Relaxed crystal structures

Pd2BeAl (Fm-3m), relaxed in r2SCAN:
{"group": "Fm-3m", "cell": {"a": 5.896}, "sites": [["Al", "4a", 0, 0, 0], ["Be", "4b", 0.5, 0.5, 0.5], ["Pd", "8c", 0.25, 0.25, 0.25]]}

LaYPd6 (Fm-3m), relaxed in r2SCAN:
{"group": "Fm-3m", "cell": {"a": 8.294}, "sites": [["La", "4a", 0, 0, 0], ["Pd", "24d", 0, 0.25, 0.25], ["Y", "4b", 0.5, 0.5, 0.5]]}

LaYPd6 (Fm-3m), relaxed in PBEsol:
{"group": "Fm-3m", "cell": {"a": 8.207}, "sites": [["La", "4a", 0, 0, 0], ["Pd", "24d", 0, 0.25, 0.25], ["Y", "4b", 0.5, 0.5, 0.5]]}

LaGdPd6 (Fm-3m), relaxed in r2SCAN:
{"group": "Fm-3m", "cell": {"a": 8.313}, "sites": [["La", "4a", 0, 0, 0], ["Pd", "24d", 0, 0.25, 0.25], ["Gd", "4b", 0.5, 0.5, 0.5]]}

CaThPd6 (Fm-3m), relaxed in r2SCAN:
{"group": "Fm-3m", "cell": {"a": 8.264}, "sites": [["Th", "4a", 0, 0, 0], ["Pd", "24d", 0, 0.25, 0.25], ["Ca", "4b", 0.5, 0.5, 0.5]]}

SrYPd6 (Fm-3m), relaxed in r2SCAN:
{"group": "Fm-3m", "cell": {"a": 8.292}, "sites": [["Sr", "4a", 0, 0, 0], ["Pd", "24d", 0, 0.25, 0.25], ["Y", "4b", 0.5, 0.5, 0.5]]}

LaPd6Pb (Fm-3m), relaxed in r2SCAN:
{"group": "Fm-3m", "cell": {"a": 8.26}, "sites": [["La", "4a", 0, 0, 0], ["Pd", "24d", 0, 0.25, 0.25], ["Pb", "4b", 0.5, 0.5, 0.5]]}

LaPd6Bi (Fm-3m), relaxed in r2SCAN:
{"group": "Fm-3m", "cell": {"a": 8.293}, "sites": [["La", "4a", 0, 0, 0], ["Pd", "24d", 0, 0.25, 0.25], ["Bi", "4b", 0.5, 0.5, 0.5]]}

LaYPd6 (P63/mmc), relaxed in r2SCAN:
{"group": "P6_3/mmc", "cell": {"a": 5.885, "c": 9.586}, "sites": [["La", "2a", 0, 0, 0], ["Y", "2c", "1/3", "2/3", 0.25], ["Pd", "6g", 0.5, 0, 0], ["Pd", "6h", 0.823, 0.646, 0.25]]}

LaYPd6 (P4/mmm), relaxed in r2SCAN:
{"group": "P4/mmm", "cell": {"a": 5.878, "c": 4.131}, "sites": [["La", "1a", 0, 0, 0], ["Y", "1c", 0.5, 0.5, 0], ["Pd", "2f", 0, 0.5, 0], ["Pd", "4k", 0.2558, 0.2558, 0.5]]}
